Relaxed structures from a DFT study of Cl substituting for Al at the metastable form of the coincidence interface of Al3Sc(111) with N-terminated wurtzite AlN(000-1)

They can include metastable forms and reference structures, such as a clean host or a free molecule. Learned potentials proposed many of the starting structures, and made any amorphous part.

A slab (Al132ClN52Sc27, net moment 6.4 μB), relaxed in r2SCAN with the first 42 atoms held:
212
Lattice="11.5584 0 0 -5.7792 10.0099 0 0 0 37.69" pbc="T T F"
N 8.051 0.807 13.53
N -0.331 1.564 13.531
Al 9.42 2.101 13.467
N 8.975 3.933 13.534
N 4.977 0.054 13.588
N 2.796 2.352 13.649
N 5.889 3.166 13.575
N 0.543 4.616 13.584
N 3.635 5.432 13.571
N -1.694 6.969 13.589
N 1.389 7.705 13.645
N 4.478 8.525 13.577
N -3.926 9.286 13.589
N 6.724 6.248 13.651
Al 3.196 0.533 14.184
Al 6.301 1.373 14.181
Al 0.986 2.839 14.209
Al 4.128 3.683 14.192
Al 7.207 4.435 14.203
Al -1.216 5.163 14.187
Al 1.875 5.885 14.189
Al 4.902 6.737 14.185
Al -3.457 7.501 14.184
Al -0.384 8.271 14.18
Al 2.717 9.033 14.196
Al 5.828 9.775 14.185
Al -2.169 7.077 16.733
Al -3.611 9.604 16.727
Al -0.705 9.588 16.729
Al 6.504 2.029 16.802
Al 0.692 2.117 16.83
Sc 3.564 2.085 16.826
Al 5.026 4.549 16.766
Al 7.94 4.536 16.832
Al -0.761 4.61 16.803
Al 2.16 4.64 16.764
Sc 6.538 7.043 16.824
Sc 0.753 7.132 16.829
Al 3.672 7.075 16.76
Al 2.222 9.6 16.828
Al 5.111 9.616 16.797
Sc 9.395 2.08 16.916
N 3.197 0.56 6.543
N 4.081 3.641 6.535
N 1.849 5.937 6.542
N 4.965 6.726 6.502
N -3.476 7.491 6.544
N -0.372 8.258 6.521
N 6.308 1.321 6.555
N 0.954 2.855 6.593
N 7.194 4.409 6.556
N -1.257 5.18 6.567
N 2.743 9.027 6.561
N 5.851 9.805 6.62
Al 5.027 0.025 6.837
N 9.418 2.099 6.817
Al -1.645 6.962 6.844
Al 4.572 8.498 6.847
Al 8.044 0.843 6.875
Al -0.34 1.572 6.862
Al 2.69 2.372 6.865
Al 5.874 3.063 6.859
Al 9.017 3.919 6.877
Al 0.475 4.614 6.851
Al 3.677 5.483 6.854
Al 6.685 6.227 6.853
Al 1.35 7.754 6.86
Al -3.972 9.305 6.88
N 4.938 0.047 8.812
Al 9.409 2.093 8.836
N 2.8 2.338 8.8
N 5.852 3.176 8.799
N 0.547 4.694 8.817
N 3.614 5.411 8.801
N 6.763 6.225 8.795
N -1.725 6.995 8.816
N 1.421 7.725 8.798
N 4.479 8.503 8.818
N -3.885 9.273 8.817
N 8.06 0.767 8.891
N 8.933 3.927 8.89
N -0.351 1.591 8.97
Al 6.275 1.336 9.184
Al 0.999 2.885 9.186
Al -1.245 5.202 9.197
Al 4.957 6.719 9.205
Al -0.378 8.264 9.207
Al 5.85 9.776 9.172
Al 3.201 0.551 9.297
Al 4.082 3.639 9.289
Al 7.175 4.444 9.291
Al 1.856 5.946 9.292
Al -3.467 7.489 9.297
Al 2.735 8.997 9.297
N 6.266 1.353 11.15
N 3.184 0.56 11.219
N 1.027 2.88 11.163
N 4.085 3.642 11.205
N 7.165 4.452 11.204
N -1.225 5.2 11.16
N 1.861 5.949 11.211
N 4.964 6.714 11.171
N -3.479 7.484 11.22
N -0.361 8.263 11.181
N 2.719 8.991 11.211
N 5.865 9.747 11.152
Al 8.03 0.789 11.545
Al -0.317 1.567 11.457
N 9.405 2.106 11.456
Al 4.971 0.05 11.641
Al 8.966 3.957 11.552
Al 0.534 4.645 11.644
Al -1.687 6.975 11.644
Al 4.513 8.511 11.64
Al 2.766 2.359 11.68
Al 5.865 3.14 11.658
Al 3.638 5.439 11.653
Al 6.725 6.234 11.682
Al 1.392 7.724 11.68
Al -3.935 9.283 11.657
Sc 0.758 0.44 19.226
Al 3.627 0.4 19.172
Sc 6.516 0.379 19.22
Al 9.421 0.395 19.203
Al -0.711 2.944 19.206
Al 2.159 2.944 19.176
Al 5.07 2.906 19.157
Al 7.925 2.909 19.206
Sc -2.197 5.432 19.222
Al 0.717 5.418 19.153
Sc 3.62 5.42 19.227
Al 6.493 5.392 19.175
Al -3.597 7.937 19.172
Al -0.733 7.923 19.17
Al 2.207 7.921 19.171
Al 5.074 7.933 19.152
Sc 3.63 8.749 21.547
Al -0.702 1.249 21.565
Al 5.063 1.243 21.562
Al 7.951 1.242 21.563
Al 2.181 1.253 21.568
Sc 6.502 3.745 21.559
Al -2.165 3.76 21.566
Sc 0.731 3.763 21.552
Al 3.619 3.753 21.568
Al 5.067 6.247 21.565
Al -3.61 6.254 21.562
Al -0.72 6.257 21.554
Al 2.183 6.253 21.558
Al -5.039 8.76 21.561
Sc -2.157 8.755 21.554
Al 0.732 8.753 21.555
Al 0.734 2.082 23.918
Al 6.51 2.087 23.93
Sc 9.398 2.087 23.925
Al -0.717 4.589 23.924
Al 2.18 4.588 23.919
Al 5.076 4.58 23.933
Al 7.951 4.586 23.933
Al -2.161 7.089 23.93
Sc 0.729 7.09 23.922
Al 3.63 7.079 23.91
Sc 6.516 7.083 23.94
Al -3.592 9.585 23.931
Al -0.717 9.588 23.927
Al 2.171 9.594 23.911
Al 5.077 9.588 23.911
Sc 3.628 2.081 23.956
Sc 6.508 0.418 26.25
Sc 0.739 0.405 26.266
Al 3.631 0.401 26.345
Al 9.401 0.432 26.262
Al -0.73 2.916 26.292
Al 2.18 2.917 26.297
Al 5.084 2.918 26.346
Al 7.953 2.932 26.327
Sc -2.153 5.419 26.273
Al 0.728 5.438 26.292
Sc 3.634 5.42 26.267
Al 6.522 5.416 26.343
Al -3.594 7.915 26.34
Al -0.725 7.92 26.325
Al 2.164 7.916 26.261
Al 5.084 7.912 26.29
Al -0.647 1.216 28.591
Al 8.012 1.288 28.587
Sc 0.705 3.77 28.624
Al 2.241 6.217 28.59
Al 0.729 8.693 28.587
Sc 3.595 8.774 28.561
Al 2.152 1.24 28.669
Al -2.184 3.785 28.686
Al 3.619 3.781 28.67
Al -3.589 6.248 28.702
Al -0.752 6.265 28.682
Al 5.069 6.254 28.718
Al -5.044 8.758 28.717
Al 5.16 1.198 28.788
Sc 6.494 3.752 28.822
Sc -2.164 8.776 28.82
Al 9.518 2.015 30.759
Al 0.849 7.025 30.755
Al 0.701 2.063 30.984
Sc 3.574 2.113 30.978
Al 2.182 4.626 30.982
Al 3.605 7.137 31.008
Al 5.018 9.583 31.009
Sc 1.838 9.79 30.985
Al 4.809 4.718 31.117
Al -3.843 9.751 31.117
Sc 6.679 6.993 31.195
Cl 7.844 6.325 33.079

A slab (Al132ClN52Sc27, net moment 6.4 μB), relaxed in r2SCAN with the first 42 atoms held:
212
Lattice="11.5584 0 0 -5.7792 10.0099 0 0 0 37.69" pbc="T T F"
N 8.051 0.807 13.53
N -0.331 1.564 13.531
Al 9.42 2.101 13.467
N 8.975 3.933 13.534
N 4.977 0.054 13.588
N 2.796 2.352 13.649
N 5.889 3.166 13.575
N 0.543 4.616 13.584
N 3.635 5.432 13.571
N -1.694 6.969 13.589
N 1.389 7.705 13.645
N 4.478 8.525 13.577
N -3.926 9.286 13.589
N 6.724 6.248 13.651
Al 3.196 0.533 14.184
Al 6.301 1.373 14.181
Al 0.986 2.839 14.209
Al 4.128 3.683 14.192
Al 7.207 4.435 14.203
Al -1.216 5.163 14.187
Al 1.875 5.885 14.189
Al 4.902 6.737 14.185
Al -3.457 7.501 14.184
Al -0.384 8.271 14.18
Al 2.717 9.033 14.196
Al 5.828 9.775 14.185
Al -2.169 7.077 16.733
Al -3.611 9.604 16.727
Al -0.705 9.588 16.729
Al 6.504 2.029 16.802
Al 0.692 2.117 16.83
Sc 3.564 2.085 16.826
Al 5.026 4.549 16.766
Al 7.94 4.536 16.832
Al -0.761 4.61 16.803
Al 2.16 4.64 16.764
Sc 6.538 7.043 16.824
Sc 0.753 7.132 16.829
Al 3.672 7.075 16.76
Al 2.222 9.6 16.828
Al 5.111 9.616 16.797
Sc 9.395 2.08 16.916
N 3.197 0.56 6.543
N 4.081 3.641 6.535
N 1.849 5.937 6.541
N 4.965 6.726 6.502
N -3.476 7.491 6.543
N -0.372 8.258 6.521
N 6.308 1.322 6.554
N 0.954 2.856 6.591
N 7.194 4.409 6.555
N -1.257 5.18 6.567
N 2.743 9.027 6.561
N 5.851 9.805 6.618
Al 5.026 0.025 6.837
N 9.418 2.099 6.816
Al -1.645 6.962 6.844
Al 4.573 8.498 6.846
Al 8.044 0.843 6.875
Al -0.34 1.572 6.861
Al 2.69 2.372 6.864
Al 5.874 3.063 6.858
Al 9.017 3.919 6.876
Al 0.475 4.614 6.851
Al 3.677 5.483 6.854
Al 6.685 6.227 6.853
Al 1.35 7.754 6.86
Al -3.972 9.305 6.879
N 4.938 0.047 8.811
Al 9.409 2.093 8.834
N 2.799 2.338 8.799
N 5.852 3.176 8.798
N 0.547 4.694 8.817
N 3.613 5.412 8.8
N 6.763 6.225 8.794
N -1.725 6.995 8.815
N 1.422 7.725 8.798
N 4.479 8.504 8.817
N -3.885 9.273 8.816
N 8.06 0.767 8.89
N 8.932 3.927 8.889
N -0.351 1.591 8.968
Al 6.275 1.336 9.184
Al 0.999 2.884 9.186
Al -1.245 5.202 9.196
Al 4.957 6.719 9.204
Al -0.378 8.264 9.207
Al 5.85 9.776 9.173
Al 3.201 0.551 9.297
Al 4.082 3.639 9.289
Al 7.175 4.444 9.291
Al 1.856 5.946 9.293
Al -3.467 7.489 9.296
Al 2.735 8.998 9.297
N 6.266 1.353 11.15
N 3.184 0.56 11.219
N 1.027 2.88 11.163
N 4.085 3.642 11.205
N 7.165 4.452 11.203
N -1.225 5.2 11.16
N 1.861 5.949 11.211
N 4.963 6.714 11.17
N -3.479 7.484 11.22
N -0.361 8.263 11.181
N 2.719 8.991 11.211
N 5.865 9.748 11.152
Al 8.03 0.79 11.545
Al -0.317 1.567 11.459
N 9.405 2.106 11.456
Al 4.971 0.05 11.641
Al 8.966 3.957 11.552
Al 0.534 4.645 11.644
Al -1.687 6.975 11.644
Al 4.513 8.511 11.639
Al 2.766 2.359 11.68
Al 5.865 3.14 11.658
Al 3.638 5.439 11.653
Al 6.725 6.234 11.682
Al 1.392 7.724 11.68
Al -3.935 9.283 11.658
Sc 0.758 0.441 19.227
Al 3.629 0.399 19.173
Sc 6.518 0.38 19.222
Al 9.422 0.395 19.205
Al -0.71 2.942 19.206
Al 2.159 2.944 19.175
Al 5.072 2.906 19.154
Al 7.927 2.907 19.206
Sc -2.196 5.43 19.221
Al 0.718 5.419 19.153
Sc 3.621 5.419 19.226
Al 6.493 5.394 19.174
Al -3.597 7.937 19.172
Al -0.731 7.925 19.171
Al 2.207 7.921 19.172
Al 5.074 7.934 19.152
Al -0.717 6.258 21.548
Al -0.702 1.249 21.571
Al 5.066 1.245 21.564
Al 7.953 1.241 21.57
Al 2.179 1.253 21.572
Sc 6.503 3.747 21.555
Al -2.164 3.755 21.564
Sc 0.732 3.761 21.552
Al 3.621 3.752 21.566
Al 5.066 6.246 21.563
Al -3.611 6.256 21.556
Al 2.185 6.253 21.557
Sc 3.633 8.75 21.554
Al -5.04 8.764 21.562
Sc -2.157 8.756 21.555
Al 0.735 8.754 21.555
Al 0.735 2.08 23.932
Al 6.512 2.091 23.93
Sc 9.405 2.086 23.94
Al -0.709 4.582 23.919
Al 2.19 4.587 23.907
Al 5.069 4.577 23.923
Al 7.95 4.58 23.92
Al -2.16 7.091 23.915
Sc 0.732 7.089 23.917
Al 3.629 7.08 23.915
Sc 6.514 7.086 23.93
Al -3.596 9.594 23.938
Al -0.71 9.598 23.918
Al 2.181 9.594 23.923
Al 5.077 9.595 23.928
Sc 3.626 2.08 23.959
Sc -2.161 5.413 26.222
Sc 0.723 0.42 26.312
Al 3.636 0.393 26.348
Sc 6.513 0.424 26.253
Al 9.393 0.446 26.305
Al -0.73 2.917 26.328
Al 2.175 2.911 26.31
Al 5.084 2.909 26.338
Al 7.948 2.925 26.329
Al 0.742 5.413 26.257
Sc 3.633 5.41 26.279
Al 6.511 5.389 26.291
Al -3.587 7.936 26.311
Al -0.724 7.94 26.286
Al 2.158 7.912 26.28
Al 5.087 7.917 26.289
Al -0.64 6.302 28.458
Al 7.913 6.268 28.539
Sc 0.729 3.785 28.644
Al 2.23 6.242 28.631
Al 0.755 8.69 28.6
Sc 3.635 8.767 28.585
Al 2.2 1.234 28.679
Al 8.016 1.281 28.671
Al 9.399 3.707 28.73
Al 3.641 3.775 28.688
Al 5.067 6.241 28.689
Al -5.026 8.772 28.687
Al 5.181 1.175 28.769
Al -0.728 1.275 28.841
Sc 6.501 3.759 28.797
Sc -2.149 8.719 28.855
Al -2.041 5.757 30.636
Al 0.648 6.885 30.802
Al 0.846 2.056 30.922
Sc 3.679 2.072 30.991
Al 2.219 4.587 31.009
Sc 6.688 6.996 30.979
Al 3.635 7.097 30.963
Al 5.049 9.529 31.041
Al 4.856 4.729 31.145
Sc 1.901 9.641 31.051
Al -3.83 9.696 31.194
Cl 9.299 0.5 32.692

A slab (Al132ClN52Sc27, net moment 6.4 μB), relaxed in r2SCAN with the first 42 atoms held:
212
Lattice="11.5584 0 0 -5.7792 10.0099 0 0 0 37.69" pbc="T T F"
N 8.051 0.807 13.53
N -0.331 1.564 13.531
Al 9.42 2.101 13.467
N 8.975 3.933 13.534
N 4.977 0.054 13.588
N 2.796 2.352 13.649
N 5.889 3.166 13.575
N 0.543 4.616 13.584
N 3.635 5.432 13.571
N -1.694 6.969 13.589
N 1.389 7.705 13.645
N 4.478 8.525 13.577
N -3.926 9.286 13.589
N 6.724 6.248 13.651
Al 3.196 0.533 14.184
Al 6.301 1.373 14.181
Al 0.986 2.839 14.209
Al 4.128 3.683 14.192
Al 7.207 4.435 14.203
Al -1.216 5.163 14.187
Al 1.875 5.885 14.189
Al 4.902 6.737 14.185
Al -3.457 7.501 14.184
Al -0.384 8.271 14.18
Al 2.717 9.033 14.196
Al 5.828 9.775 14.185
Al -2.169 7.077 16.733
Al -3.611 9.604 16.727
Al -0.705 9.588 16.729
Al 6.504 2.029 16.802
Al 0.692 2.117 16.83
Sc 3.564 2.085 16.826
Al 5.026 4.549 16.766
Al 7.94 4.536 16.832
Al -0.761 4.61 16.803
Al 2.16 4.64 16.764
Sc 6.538 7.043 16.824
Sc 0.753 7.132 16.829
Al 3.672 7.075 16.76
Al 2.222 9.6 16.828
Al 5.111 9.616 16.797
Sc 9.395 2.08 16.916
N 3.197 0.56 6.543
N 4.081 3.641 6.536
N 1.849 5.937 6.542
N 4.965 6.726 6.503
N -3.476 7.491 6.544
N -0.372 8.258 6.521
N 6.308 1.321 6.555
N 0.954 2.855 6.594
N 7.194 4.409 6.556
N -1.257 5.18 6.568
N 2.743 9.027 6.561
N 5.852 9.805 6.62
Al 5.026 0.025 6.837
N 9.418 2.099 6.817
Al -1.645 6.962 6.844
Al 4.573 8.498 6.847
Al 8.044 0.843 6.876
Al -0.34 1.572 6.862
Al 2.69 2.372 6.865
Al 5.874 3.063 6.859
Al 9.017 3.919 6.878
Al 0.475 4.614 6.852
Al 3.677 5.483 6.855
Al 6.685 6.227 6.853
Al 1.35 7.754 6.86
Al -3.972 9.305 6.88
N 4.938 0.047 8.812
Al 9.409 2.093 8.836
N 2.8 2.338 8.8
N 5.852 3.176 8.799
N 0.547 4.694 8.818
N 3.613 5.411 8.801
N 6.763 6.225 8.795
N -1.725 6.995 8.816
N 1.422 7.725 8.799
N 4.479 8.503 8.818
N -3.885 9.273 8.817
N 8.06 0.766 8.891
N 8.932 3.927 8.891
N -0.351 1.591 8.97
Al 6.275 1.336 9.184
Al 0.999 2.885 9.186
Al -1.245 5.202 9.196
Al 4.957 6.719 9.205
Al -0.378 8.264 9.207
Al 5.85 9.776 9.172
Al 3.201 0.551 9.297
Al 4.082 3.639 9.289
Al 7.175 4.444 9.291
Al 1.856 5.946 9.293
Al -3.467 7.489 9.297
Al 2.735 8.997 9.297
N 3.184 0.56 11.219
N 6.266 1.353 11.15
N 1.027 2.88 11.163
N 4.085 3.642 11.205
N 7.165 4.452 11.204
N -1.225 5.2 11.16
N 1.861 5.949 11.211
N 4.963 6.714 11.171
N -3.479 7.484 11.22
N -0.361 8.263 11.181
N 2.719 8.991 11.211
N 5.865 9.747 11.152
Al 8.03 0.789 11.545
Al -0.317 1.567 11.457
N 9.405 2.106 11.456
Al 4.971 0.05 11.641
Al 8.966 3.957 11.552
Al 0.534 4.646 11.644
Al -1.687 6.975 11.644
Al 4.513 8.511 11.639
Al 2.766 2.359 11.68
Al 5.865 3.14 11.658
Al 3.638 5.439 11.653
Al 6.725 6.234 11.682
Al 1.392 7.724 11.68
Al -3.935 9.283 11.658
Sc 0.757 0.441 19.228
Al 3.627 0.398 19.171
Sc 6.516 0.378 19.221
Al 9.421 0.395 19.204
Al -0.711 2.944 19.205
Al 2.158 2.945 19.175
Al 5.069 2.906 19.156
Al 7.926 2.907 19.205
Sc -2.196 5.431 19.224
Al 0.717 5.42 19.154
Sc 3.619 5.42 19.227
Al 6.493 5.392 19.172
Al -3.596 7.937 19.17
Al -0.731 7.922 19.171
Al 2.206 7.92 19.173
Al 5.073 7.933 19.152
Sc 3.631 8.748 21.549
Al 5.062 1.243 21.56
Al 7.95 1.239 21.565
Al -0.704 1.251 21.566
Al 2.178 1.254 21.569
Sc 6.5 3.746 21.551
Al -2.164 3.759 21.565
Sc 0.731 3.764 21.555
Al 3.617 3.755 21.567
Al 5.064 6.246 21.564
Al -3.608 6.253 21.559
Al -0.719 6.257 21.556
Al 2.181 6.252 21.561
Al -5.038 8.76 21.559
Sc -2.157 8.754 21.552
Al 0.732 8.752 21.559
Al 0.734 2.089 23.93
Sc 3.621 2.084 23.95
Al 6.507 2.082 23.915
Sc 9.404 2.086 23.928
Al -0.71 4.584 23.934
Al 2.178 4.586 23.932
Al 5.068 4.582 23.927
Al 7.959 4.585 23.918
Al -2.156 7.088 23.929
Sc 0.726 7.084 23.929
Al 3.627 7.077 23.918
Sc 6.522 7.086 23.928
Al -3.592 9.589 23.931
Al -0.719 9.588 23.921
Al 2.17 9.589 23.911
Al 5.079 9.593 23.912
Sc 6.503 0.419 26.244
Sc 0.734 0.415 26.279
Al 3.622 0.409 26.334
Al 9.397 0.429 26.263
Al -0.714 2.92 26.309
Al 2.157 2.915 26.321
Al 5.055 2.9 26.32
Al 7.959 2.919 26.288
Sc -2.145 5.422 26.28
Al 0.732 5.42 26.324
Sc 3.638 5.405 26.298
Al 6.529 5.416 26.287
Al -3.58 7.929 26.32
Al -0.718 7.923 26.327
Al 2.148 7.907 26.263
Al 5.084 7.92 26.264
Sc 3.6 8.738 28.533
Al 8.012 1.293 28.609
Sc 6.471 3.751 28.625
Al 9.361 3.766 28.633
Al 2.238 6.217 28.614
Al 5.101 6.283 28.615
Al 0.745 8.777 28.595
Al 2.123 1.237 28.696
Al 10.842 1.218 28.673
Sc 0.717 3.752 28.747
Al -3.564 6.24 28.698
Al -0.701 6.271 28.73
Al -5.052 8.763 28.672
Al 5.139 1.208 28.764
Al 3.617 3.772 28.758
Sc -2.174 8.78 28.798
Al 0.932 7.165 30.711
Al 9.509 2.296 30.909
Al 0.65 1.967 31.034
Sc 3.512 2.046 31.023
Al 8.032 4.587 30.985
Al 5.053 4.697 31.023
Sc 6.572 7.038 31.006
Al 3.646 7.135 30.992
Al 4.99 9.605 30.961
Sc 1.986 9.853 31.033
Al -3.878 9.666 31.093
Cl 4.492 3.31 32.884

A slab (Al132ClN52Sc27, net moment 6.4 μB), relaxed in r2SCAN with the first 42 atoms held:
212
Lattice="11.5584 0 0 -5.7792 10.0099 0 0 0 37.69" pbc="T T F"
N 8.051 0.807 13.53
N -0.331 1.564 13.531
Al 9.42 2.101 13.467
N 8.975 3.933 13.534
N 4.977 0.054 13.588
N 2.796 2.352 13.649
N 5.889 3.166 13.575
N 0.543 4.616 13.584
N 3.635 5.432 13.571
N -1.694 6.969 13.589
N 1.389 7.705 13.645
N 4.478 8.525 13.577
N -3.926 9.286 13.589
N 6.724 6.248 13.651
Al 3.196 0.533 14.184
Al 6.301 1.373 14.181
Al 0.986 2.839 14.209
Al 4.128 3.683 14.192
Al 7.207 4.435 14.203
Al -1.216 5.163 14.187
Al 1.875 5.885 14.189
Al 4.902 6.737 14.185
Al -3.457 7.501 14.184
Al -0.384 8.271 14.18
Al 2.717 9.033 14.196
Al 5.828 9.775 14.185
Al -2.169 7.077 16.733
Al -3.611 9.604 16.727
Al -0.705 9.588 16.729
Al 6.504 2.029 16.802
Al 0.692 2.117 16.83
Sc 3.564 2.085 16.826
Al 5.026 4.549 16.766
Al 7.94 4.536 16.832
Al -0.761 4.61 16.803
Al 2.16 4.64 16.764
Sc 6.538 7.043 16.824
Sc 0.753 7.132 16.829
Al 3.672 7.075 16.76
Al 2.222 9.6 16.828
Al 5.111 9.616 16.797
Sc 9.395 2.08 16.916
N 3.197 0.56 6.543
N 4.081 3.641 6.535
N 1.849 5.937 6.541
N 4.965 6.726 6.502
N -3.476 7.491 6.543
N -0.372 8.258 6.521
N 6.308 1.322 6.554
N 0.954 2.856 6.592
N 7.194 4.409 6.555
N -1.257 5.18 6.566
N 2.743 9.027 6.561
N 5.852 9.805 6.618
Al 5.026 0.026 6.837
N 9.418 2.099 6.816
Al -1.645 6.962 6.844
Al 4.573 8.498 6.846
Al 8.044 0.843 6.875
Al -0.34 1.572 6.861
Al 2.69 2.372 6.864
Al 5.874 3.063 6.859
Al 9.017 3.919 6.877
Al 0.475 4.614 6.851
Al 3.677 5.483 6.854
Al 6.685 6.227 6.853
Al 1.35 7.754 6.86
Al -3.972 9.305 6.879
N 4.938 0.047 8.811
Al 9.409 2.093 8.835
N 2.799 2.338 8.799
N 5.852 3.176 8.799
N 0.547 4.694 8.817
N 3.613 5.412 8.8
N 6.763 6.225 8.794
N -1.725 6.995 8.815
N 1.422 7.725 8.798
N 4.479 8.504 8.817
N -3.885 9.273 8.816
N 8.06 0.767 8.89
N 8.933 3.927 8.89
N -0.351 1.591 8.968
Al 6.275 1.336 9.184
Al 0.999 2.884 9.186
Al -1.245 5.202 9.196
Al 4.957 6.719 9.204
Al -0.378 8.264 9.207
Al 5.85 9.776 9.172
Al 3.201 0.551 9.297
Al 4.082 3.639 9.289
Al 7.175 4.444 9.291
Al 1.856 5.946 9.293
Al -3.467 7.489 9.296
Al 2.735 8.998 9.297
N 6.266 1.353 11.15
N 3.184 0.56 11.219
N 1.027 2.88 11.163
N 4.085 3.642 11.204
N 7.165 4.452 11.204
N -1.225 5.2 11.16
N 1.861 5.949 11.211
N 4.964 6.714 11.17
N -3.479 7.484 11.22
N -0.361 8.263 11.181
N 2.719 8.991 11.211
N 5.865 9.748 11.152
Al 8.03 0.789 11.545
Al -0.317 1.567 11.459
N 9.405 2.106 11.456
Al 4.971 0.05 11.641
Al 8.966 3.957 11.552
Al 0.534 4.645 11.644
Al -1.687 6.975 11.644
Al 4.513 8.511 11.639
Al 2.766 2.359 11.68
Al 5.865 3.14 11.658
Al 3.638 5.439 11.653
Al 6.725 6.234 11.682
Al 1.392 7.724 11.68
Al -3.935 9.283 11.657
Sc 0.757 0.44 19.225
Al 3.627 0.399 19.172
Sc 6.517 0.378 19.221
Al 9.421 0.395 19.203
Al -0.711 2.944 19.206
Al 2.16 2.944 19.176
Al 5.07 2.906 19.156
Al 7.927 2.907 19.206
Sc -2.196 5.43 19.223
Al 0.718 5.418 19.155
Sc 3.62 5.419 19.226
Al 6.493 5.392 19.174
Al -3.596 7.936 19.172
Al -0.732 7.923 19.17
Al 2.206 7.92 19.173
Al 5.074 7.932 19.152
Sc 3.631 8.748 21.547
Al -0.704 1.249 21.564
Al 5.063 1.243 21.561
Al 7.95 1.239 21.564
Al 2.182 1.252 21.566
Sc 6.502 3.745 21.555
Al -2.164 3.761 21.567
Sc 0.732 3.76 21.557
Al 3.619 3.756 21.568
Al 5.064 6.245 21.564
Al -3.609 6.255 21.56
Al -0.719 6.257 21.555
Al 2.183 6.251 21.561
Al -5.038 8.758 21.56
Sc -2.155 8.755 21.556
Al 0.733 8.751 21.558
Al 0.737 2.085 23.928
Al 6.508 2.081 23.922
Sc 9.405 2.086 23.926
Al -0.713 4.589 23.931
Al 2.18 4.589 23.923
Al 5.068 4.584 23.926
Al 7.956 4.587 23.921
Al -2.161 7.093 23.931
Sc 0.724 7.084 23.93
Al 3.626 7.073 23.906
Sc 6.518 7.085 23.937
Al -3.589 9.586 23.934
Al -0.719 9.585 23.928
Al 2.166 9.589 23.909
Al 5.076 9.588 23.912
Sc 3.624 2.082 23.954
Sc 0.723 0.418 26.26
Al 3.627 0.397 26.346
Sc 6.509 0.414 26.253
Al 9.39 0.431 26.259
Al -0.721 2.935 26.305
Al 2.176 2.918 26.328
Al 5.067 2.906 26.328
Al 7.956 2.928 26.291
Sc -2.159 5.426 26.271
Al 0.727 5.43 26.322
Sc 3.643 5.416 26.28
Al 6.522 5.431 26.325
Al -3.58 7.937 26.328
Al -0.733 7.921 26.341
Al 2.152 7.905 26.257
Al 5.086 7.919 26.286
Sc 3.568 8.745 28.54
Al 2.135 1.252 28.626
Al 8.023 1.288 28.569
Al 10.797 1.27 28.64
Al 9.363 3.796 28.627
Al 2.283 6.193 28.609
Al 0.703 8.658 28.609
Al -5.084 8.817 28.647
Al 3.648 3.741 28.715
Sc 6.498 3.724 28.681
Sc 0.719 3.78 28.717
Al -3.586 6.271 28.709
Al -0.755 6.273 28.733
Al 5.095 6.272 28.712
Al 5.144 1.194 28.765
Sc -2.206 8.804 28.961
Al 0.995 6.972 30.793
Al 9.299 2.316 30.871
Sc 1.768 9.846 30.942
Al 0.671 1.811 30.971
Sc 3.513 1.873 30.982
Al 2.382 4.573 31.049
Al 3.755 7.152 31.018
Al 4.783 9.739 30.995
Al 5.081 4.747 31.104
Al 8.005 4.743 31.071
Sc 6.81 7.39 31.053
Cl -2.608 9.109 31.597
